Relaxed structures: amorphous Hf27Zr27La22Te24 oxide

A learned potential made each cell by melting and quenching, and DFT then relaxed it at 0 K.

A cell of the glass, with its volume free (Hf9La8O64Te8Zr9), relaxed in r2SCAN+rVV10:
98
Lattice="11.1927 0 0 0 11.1927 0 0 0 11.1927" pbc="T T T"
Hf 0.271 0.685 0.287
O 3.845 8.921 0.346
O 1.925 2.142 0.373
O 5.416 3.41 0.376
O 7.102 0.436 0.48
Te 10.38 8.392 0.457
La 9.204 4.439 0.625
O 1.107 8.085 0.614
O 0.373 4.138 0.741
O 10.346 6.529 0.731
Zr 5.363 10.196 0.652
O 1.582 10.538 0.908
Zr 1.293 5.976 1.044
La 4.825 5.608 1.181
O 7.477 5.924 1.743
La 3.874 1.944 1.803
O 10.709 1.537 1.884
Te 8.235 11.147 1.953
O 2.9 6.743 2.205
O 4.478 10.882 2.323
O 2.567 4.172 2.383
O 6.867 9.925 2.43
Hf 0.568 3.089 2.676
La 2.643 9.297 2.713
O 9.281 8.036 2.768
O 7.479 1.408 2.947
O 9.671 3.676 2.89
O 0.553 5.708 2.959
O 1.938 1.514 3.061
Te 7.701 7.137 3.205
O 4.797 5.117 3.568
Te 2.985 5.61 3.802
O 0.699 8.648 3.763
Zr 8.378 2.849 4.181
Hf 10.807 7.017 4.162
O 4.37 2.007 4.253
O 3.792 7.538 4.313
O 8.894 6.147 4.386
La 5.654 11.151 4.526
O 0.81 3.14 4.655
O 3.18 10.65 4.803
Zr 2.485 1.654 5.015
O 7.252 4.277 5.029
O 9.584 1.842 5.317
Te 0.043 9.946 5.436
O 7.922 10.262 5.438
O 0.612 6.221 5.648
O 6.93 7.292 5.645
O 6.949 1.676 5.687
O 10.091 8.443 5.704
Hf 4.887 7.412 5.928
O 2.834 3.388 6.144
La 5.233 3.397 6.153
O 5.404 9.437 6.178
Zr 0.958 4.316 6.377
Hf 8.073 5.626 6.375
Zr 8.474 0.669 6.513
O 1.628 0.566 6.615
O 1.329 9.152 6.552
O 9.9 4.883 6.764
O 4.916 5.647 6.822
Hf 3.263 10.029 6.775
O 4.348 0.797 6.946
Zr 7.512 8.895 6.904
O 10.36 10.769 7.008
O 3.52 8.037 7.198
O 0.12 2.928 7.606
O 8.584 7.262 7.606
O 7.581 4.193 7.762
La 11.133 7.227 7.928
O 1.507 5.38 8.018
Hf 0.342 0.929 8.11
O 7.72 10.601 8.194
O 9.317 1.489 8.269
Hf 9.487 3.62 8.417
O 6.175 8.146 8.402
O 4.473 3.387 8.844
La 3.47 6.25 8.776
O 3.33 10.4 8.807
Zr 4.118 1.165 8.9
O 2.2 1.877 8.971
O 6.253 1.676 9.21
O 1.801 7.912 9.302
O 0.755 10.83 9.629
O 10.045 4.962 9.663
Zr 8.126 0.698 9.785
Te 6.195 3.54 9.777
Te 7.102 7.402 9.848
O 10.054 8.303 9.843
O 11.042 2.219 10.022
Te 1.426 3.315 10.129
O 8.281 2.818 10.225
O 5.571 6.374 10.307
Hf 2.241 9.509 10.323
O 4.451 0.496 10.879
O 9.568 0.017 11.007
O 2.841 5.466 11.027
O 6.827 8.847 11.01

A cell of the glass, with its volume free (Hf9La8O64Te8Zr9), relaxed in r2SCAN+rVV10:
98
Lattice="11.3252 0 0 0 11.3252 0 0 0 11.3252" pbc="T T T"
O 8.561 1.545 0.04
O 10.662 9.898 0.19
Zr 1.912 5.584 0.532
Te 0.763 11.063 0.585
Te 4.822 1.239 0.781
Te 7.211 9.631 0.844
O 9.032 5.12 1.092
Hf 4.984 4.584 1.17
Zr 3.829 9.005 1.159
O 1.04 3.97 1.263
O 11.014 1.088 1.351
O 7.689 7.894 1.463
O 3.683 11.165 1.543
O 4.586 7.122 1.604
O 1.551 7.091 1.804
O 4.289 2.637 1.94
Hf 8.844 0.774 1.969
O 1.32 10.011 2.03
O 3.285 5.043 2.317
O 6.488 5.299 2.343
O 5.874 9.444 2.369
O 6.971 0.572 2.646
La 10.812 8.484 2.828
O 9.22 2.415 2.858
Te 8.505 5.158 2.951
Zr 6.065 7.401 3.066
O 9.513 10.589 3.068
O 3.397 8.669 3.213
O 10.284 6.082 3.256
La 2.11 3.185 3.373
Hf 2.737 6.733 3.423
O 7.837 6.706 3.884
La 2.532 10.515 4.249
Zr 6.348 10.737 4.222
O 4.586 6.615 4.448
O 11.269 3.548 4.451
O 1.029 7.437 4.494
O 2.581 1.396 4.616
O 0.382 10.02 4.616
Hf 9.352 2.857 4.792
O 7.177 3.014 4.833
O 2.031 5.188 4.764
O 6.294 8.681 4.763
Zr 11.23 5.516 5.019
O 9.699 8.596 4.961
Hf 9.788 10.693 5.194
O 4.773 0.063 5.26
O 7.844 11.092 5.352
O 10.275 1.289 5.58
O 9.319 4.796 5.585
O 3.874 3.497 5.697
Te 4.685 7.809 6.069
Hf 0.457 8.583 6.196
Zr 3.811 1.595 6.288
La 8.316 7.384 6.309
Te 7.018 3.742 6.547
O 10.749 6.802 6.585
O 2.281 9.327 6.59
O 6.054 6.774 6.703
Zr 2.771 4.744 6.782
O 8.53 2.714 7.033
O 10.6 10.021 6.989
O 3.373 6.625 7.112
O 1.836 1.565 7.199
O 0.758 4.691 7.166
O 5.819 2.477 7.356
La 10.924 2.511 7.633
O 7.879 9.299 7.723
O 4.604 9.028 8.234
O 4.121 1.077 8.313
O 0.825 7.922 8.383
O 3.103 3.618 8.486
Hf 11.083 5.982 8.564
O 5.601 4.718 8.715
Zr 2.571 8.924 8.687
O 9.476 0.705 8.922
O 9.521 7.178 8.914
Zr 6.448 9.416 8.988
Hf 2.22 1.151 9.113
La 10.065 9.566 9.132
Hf 4.774 2.879 9.208
O 10.013 4.333 9.172
O 6.554 7.32 9.224
O 1.628 10.597 9.179
O 6.747 0.12 9.648
Te 7.947 1.547 9.551
Te 4.996 6.252 9.615
O 0.59 2.115 9.743
O 0.612 5.787 10.384
O 8.065 9.069 10.468
O 3.526 1.676 10.715
La 8.246 6.552 10.721
O 2.941 8.558 10.747
O 3.652 5.019 10.958
O 5.65 3.069 11.093
O 6.061 5.756 11.109
O 5.585 9.394 11.176
La 10.617 3.358 11.311

A cell of the glass, with its volume free (Hf10La6O65Te8Zr10), relaxed in r2SCAN+rVV10:
99
Lattice="11.2872 0 0 0 11.2872 0 0 0 11.2872" pbc="T T T"
Zr 6.292 3.738 0.121
O 6.581 5.797 0.059
O 4.749 8.586 0.118
Hf 4.72 6.375 0.321
O 4.193 4.451 0.426
Zr 3.377 2.567 0.72
O 2.56 6.73 0.779
O 7.144 1.942 0.888
Te 2.241 8.604 1.028
O 1.566 3.421 1.097
O 0.382 8.618 1.268
O 3.893 10.847 1.273
Te 9.058 1.7 1.437
O 9.109 5.593 1.489
O 8.436 0.075 2.059
O 6.019 4.025 2.279
O 4.286 1.905 2.36
O 4.986 6.525 2.37
La 1.735 5.206 2.625
O 8.387 2.996 2.676
O 6.641 8.715 2.767
O 10.454 1.634 2.964
Zr 6.277 2.109 3.025
O 0.097 6.615 3.011
O 1.479 10.473 3.017
Zr 3.504 0.086 3.239
Te 4.911 8.251 3.226
Hf 9.5 6.066 3.405
O 9.432 8.083 3.427
Zr 0.152 8.647 3.362
O 2.415 7.538 3.533
O 5.516 0.269 3.894
La 8.134 10.029 3.937
O 2.288 1.567 3.995
O 3.566 4.671 4.045
Hf 5.611 5.117 4.017
Hf 0.435 0.515 4.126
O 10.572 4.331 4.151
O 7.644 5.542 4.171
O 10.48 10.196 4.367
Hf 9.274 2.757 4.502
O 7.587 1.602 4.669
O 5.442 3.053 4.692
O 5.2 7.21 4.75
O 3.445 10.051 4.84
Zr 3.239 3.141 5.34
O 1.486 5.661 5.339
Te 2.435 7.293 5.433
O 0.848 8.354 5.452
O 10.365 1.491 5.573
O 9.891 6.379 5.64
Hf 6.046 0.87 5.931
O 1.126 0.065 5.999
O 1.272 3.087 6.062
O 8.904 3.97 6.119
O 7.383 10.645 6.061
O 3.978 1.378 6.222
O 5.985 5.314 6.207
Zr 11.103 4.757 6.274
Hf 7.911 5.995 6.266
O 7.983 8.022 6.422
Hf 3.052 10.84 6.576
La 10.317 8.435 6.946
Hf 0.313 1.64 7.144
O 3.818 3.99 7.089
O 5.094 10.567 7.142
Zr 6.849 9.36 7.538
O 6.451 1.864 7.602
O 2.81 6.502 7.724
O 5.415 7.761 7.685
O 0.146 6.257 7.795
O 10.828 3.42 7.909
Zr 4.871 5.559 7.908
O 2.009 0.956 8.147
O 2.661 9.559 8.069
La 8.209 3.246 8.244
O 8.155 5.56 8.159
O 8.794 9.742 8.319
O 9.956 1.119 8.578
La 4.296 2.221 8.654
O 0.061 9.987 8.759
Te 1.544 6.144 9.125
Zr 4.226 8.645 9.061
O 5.69 4.2 9.171
O 1.949 4.33 9.309
O 6.131 9.534 9.511
Te 9.875 10.816 9.637
O 4.219 6.672 9.699
Hf 1.861 10.961 9.728
O 4.031 10.803 9.92
La 0.357 2.964 10.446
O 2.158 8.994 10.468
O 0.168 0.378 10.64
O 2.421 1.558 10.567
O 10.746 5.162 10.607
O 8.351 3.928 10.661
O 5.047 2.176 10.843
Te 8.968 5.758 10.914
Te 5.333 10.443 11.278

A cell of the glass, with its volume free (Hf9La8O66Te9Zr9), relaxed in r2SCAN+rVV10:
101
Lattice="11.4307 0 0 0 11.4307 0 0 0 11.4307" pbc="T T T"
Hf 4.026 4.937 0.38
Zr 0.196 10.102 0.499
O 6.053 1.39 0.621
Hf 6.589 7.107 0.592
Hf 3.326 8.184 0.561
Te 7.913 1.145 0.722
Te 8.671 4.758 0.807
O 7.552 10.65 0.782
O 1.185 8.462 0.929
Hf 1.661 1.927 1.205
La 0.589 5.301 1.184
O 5.801 5.206 1.317
O 10.94 1.23 1.449
O 2.617 3.823 1.377
O 5.366 8.376 1.435
O 1.606 11.314 1.42
O 2.775 6.471 1.557
O 8.394 7.398 1.624
La 5.289 10.625 1.57
O 10.114 9.632 1.75
O 9.908 3.962 1.961
O 3.078 9.279 2.405
O 11.079 7.045 2.732
O 2.962 1.463 2.82
O 0.655 3.123 2.826
O 4.866 3.264 2.828
Te 9.565 8.241 2.875
Te 6.555 4.11 2.992
Te 10.579 1.99 3.111
Zr 1.782 7.864 3.255
Hf 2.297 10.976 3.411
O 6.837 0.752 3.546
O 6.549 5.87 3.561
O 0.716 9.54 3.809
O 4.353 11.001 3.842
La 2.75 3.937 3.852
O 0.268 0.811 4.139
Zr 4.953 1.503 4.058
O 2.045 6.063 4.138
O 6.466 3.406 4.847
O 2.935 8.357 4.918
O 8.507 7.465 5.1
O 9.318 10.696 5.167
Zr 7.558 0.403 5.383
O 3.581 2.312 5.365
Zr 11.348 10.46 5.517
O 2.106 11.097 5.483
O 4.301 4.868 5.607
La 6.859 5.985 5.799
Zr 3.24 6.571 5.926
O 5.671 1.104 5.978
O 1.501 3.977 6.01
O 6.881 10.041 5.969
La 4.444 9.859 6.113
O 5.116 7.456 6.233
Hf 8.556 8.92 6.417
O 8.551 1.821 6.507
Te 0.044 5.011 6.521
O 1.083 6.64 6.551
O 10.622 8.934 6.616
La 1.834 1.586 6.85
Zr 4.947 3.19 6.775
O 10.987 2.918 7.17
O 0.005 0.008 7.332
O 7.769 7.426 7.663
O 6.023 4.748 7.841
O 3.245 6.401 7.948
O 3.465 2.922 8.017
O 1.551 9.012 7.977
Te 9.493 2.202 8.068
O 3.592 0.203 8.33
O 4.354 9.111 8.272
O 8.875 9.973 8.259
O 8.652 3.877 8.435
O 0.15 5.248 8.433
O 6.096 2.148 8.488
Hf 1.46 7.068 8.64
La 5.407 7.207 8.731
Zr 11.006 9.806 8.658
La 9.269 6.386 9.11
O 11.037 7.796 9.261
Hf 2.848 9.883 9.349
O 6.162 10.965 9.355
Te 4.973 0.96 9.532
Hf 6.692 3.907 9.563
Te 1.65 3.325 9.802
O 1.015 10.6 10.036
O 2.513 7.966 10.134
Zr 7.997 10.166 10.095
O 8.324 0.858 10.35
O 7.241 5.733 10.323
O 2.258 5.038 10.395
O 4.961 3.842 10.471
O 7.149 8.353 10.503
O 10.02 10.023 10.535
O 2.594 1.979 10.783
O 4.67 6.764 11.041
O 3.828 10.057 11.149
O 8.068 3.283 11.184
O 10.055 5.508 11.194
O 0.435 3.219 11.281

A cell of the glass, with its volume free (Hf9La8O64Te8Zr9), relaxed in r2SCAN+rVV10:
98
Lattice="11.1962 0 0 0 11.1962 0 0 0 11.1962" pbc="T T T"
O 1.897 4.208 0.109
Zr 3.02 6.124 0.066
La 9.729 10.077 0.319
Zr 5.626 1.061 0.438
O 4.449 4.677 0.543
O 8.875 4.337 0.6
O 6.764 10.489 0.597
O 6.466 3.153 0.672
O 6.64 6.31 0.73
O 9.324 1.355 0.76
O 1.515 1.599 1.163
Hf 3.042 3.004 1.26
Zr 8.33 2.738 1.745
O 5.22 8.981 1.781
O 4.23 1.291 1.986
Hf 5.955 4.902 1.997
O 2.774 6.522 1.959
Te 1.963 11.028 2.234
O 6.907 1.111 2.27
O 0.136 10.375 2.347
O 8.706 9.635 2.443
Te 10.489 5.385 2.554
Hf 6.788 10.188 2.65
O 10.11 3.492 2.75
O 4.387 3.691 2.776
O 8.784 6.03 2.863
O 1.997 3.638 3.108
O 7 3.582 3.201
O 5.555 6.097 3.507
La 3.913 7.797 3.46
Zr 5.505 1.993 3.607
O 2.667 9.789 3.56
O 1.864 0.87 3.806
Hf 10.022 10.046 4.006
O 5.462 11.112 3.989
O 6.207 8.704 4.128
O 9.781 0.842 4.314
Te 3.174 4.518 4.333
O 0.035 5.53 4.267
La 0.339 2.587 4.585
La 7.535 6.727 4.717
O 9.484 8.244 4.84
O 7.844 10.53 4.871
O 4.528 3.343 5.134
O 0.421 9.774 5.185
O 6.716 1.902 5.259
Hf 2.143 10.685 5.444
Te 6.135 9.963 5.663
O 2.06 3.973 5.79
O 3.31 8.811 5.782
Zr 8.544 1.132 5.92
O 3.81 0.829 6.04
Te 10.798 7.19 6.007
O 9.315 6.037 6.191
O 1.017 0.956 6.291
O 10.015 2.596 6.368
Zr 6.007 3.361 6.573
O 6.583 5.277 6.64
O 7.032 8.343 6.557
O 3.973 6.39 6.899
O 7.178 10.909 7.35
O 9.575 0.242 7.464
O 7.596 2.466 7.465
Te 3.196 8.055 7.513
O 0.41 6.141 7.561
O 10.091 8.226 7.704
La 9.315 4.309 7.841
O 2.75 10.349 7.822
Te 3.89 0.841 7.905
Hf 0.028 1.458 7.949
O 4.739 3.17 8.096
La 2.262 4.54 8.126
Zr 8.254 9.063 8.054
Hf 5.842 6.409 8.202
O 4.884 8.351 8.303
O 2.35 1.704 8.507
O 0.371 3.376 8.538
Hf 8.004 0.99 8.918
O 7.423 7.434 9.025
O 9.443 2.273 9.247
O 7.004 4.887 9.331
O 4.432 5.533 9.408
Zr 11.051 7.208 9.442
O 8.354 10.296 9.63
O 9.969 5.478 9.702
O 0.214 0.627 9.809
O 6.405 1.707 9.834
O 1.637 6.391 9.82
Hf 5.421 3.732 10.088
La 2.023 10.539 10.167
O 0.464 8.989 10.294
Zr 8.231 6.083 10.743
O 4.455 10.662 10.737
O 4.077 2.295 10.787
La 11.011 2.882 10.937
O 9.449 7.699 10.872
O 3.583 8.162 10.947
Te 5.331 8.977 11.064

A cell of the glass, with its volume free (Hf9La8O64Te8Zr9), relaxed in r2SCAN+rVV10:
98
Lattice="11.4465 0 0 0 11.4465 0 0 0 11.4465" pbc="T T T"
O 4.844 7.171 0.018
La 0.947 7.739 0.209
O 9.201 1.708 0.612
O 3.169 8.912 0.828
O 0.196 3.606 0.927
O 2.953 0.162 1.066
O 7.416 7.007 1.109
O 10.221 8.99 1.402
Te 1.714 1.551 1.64
Zr 9.356 7.182 1.662
O 2.576 6.423 1.763
Zr 6.873 4.961 1.857
O 8.937 4.963 1.916
Zr 4.349 7.328 2.023
O 11.3 6.379 2.055
O 7.255 11.348 2.242
O 10.233 0.012 2.272
O 7.148 2.746 2.293
O 5.286 9.336 2.269
Hf 10.775 4.35 2.441
O 1.162 8.88 2.411
Hf 2.934 10.023 2.532
Zr 8.765 1.408 2.584
Te 5.321 2.1 2.723
O 5.062 3.946 2.842
Te 7.088 9.59 2.872
O 2.846 2.229 2.969
O 5.69 6.281 3.026
O 1.436 11.26 3.107
Hf 1.453 6.89 3.384
Zr 11.134 10.086 3.401
O 10.112 2.714 3.482
O 8.983 7.25 3.561
O 3.24 8.178 3.632
O 0.733 4.831 3.904
O 3.816 10.872 4.175
O 9.314 9.672 4.379
O 5.65 1.765 4.548
O 8.485 0.954 4.677
O 0.276 8.053 4.662
O 6.714 10.019 4.678
O 11.255 0.097 5.018
O 2.557 6.063 4.953
La 2.069 0.934 5.147
La 4.856 5.049 5.156
Zr 9.808 7.768 5.315
Zr 10.177 1.806 5.489
O 7.227 4.565 5.548
Hf 5.161 11.135 5.605
O 0.499 2.757 5.715
O 2.917 3.541 5.773
Te 1.312 4.589 5.762
O 10.087 5.695 5.776
La 2.964 8.359 6.136
Hf 8.553 10.619 6.095
O 7.974 7.13 6.335
Hf 7.053 2.464 6.529
O 9.005 3.168 6.503
O 4.933 6.912 6.549
O 6.786 0.449 6.608
O 3.953 0.927 6.62
O 1.834 10.311 6.601
Te 8.546 5.215 6.77
O 10.012 9.217 6.793
O 4.937 9.615 6.866
O 5.344 3.409 6.961
O 9.683 0.501 7.084
O 1.881 6.694 7.51
Hf 6.385 7.926 7.494
O 7.523 9.624 7.56
Zr 3.677 2.574 7.821
La 0.127 10.708 7.905
O 7.304 2.171 8.475
O 2.504 4.18 8.522
O 1.888 1.547 8.58
O 7.101 6.426 8.753
La 6.226 11.239 8.878
Te 2.762 6.067 9.007
O 4.461 1.705 9.387
Te 9.619 7.68 9.443
O 5.691 8.463 9.393
O 9.973 2.565 9.574
O 2.408 8.152 9.648
O 10.844 9.079 9.789
La 0.625 3.445 10.103
O 4.181 10.702 10.083
O 8.148 0.358 10.155
Zr 2.759 0.699 10.237
O 1.31 5.787 10.189
Te 8.271 2.286 10.286
O 8.207 8.418 10.423
Hf 4.023 8.803 10.474
O 0.823 11.358 10.481
Hf 6.659 6.853 10.645
O 10.153 6.671 10.96
O 2.383 2.371 11.417
O 6.471 4.941 11.419
La 10.107 10.948 11.404
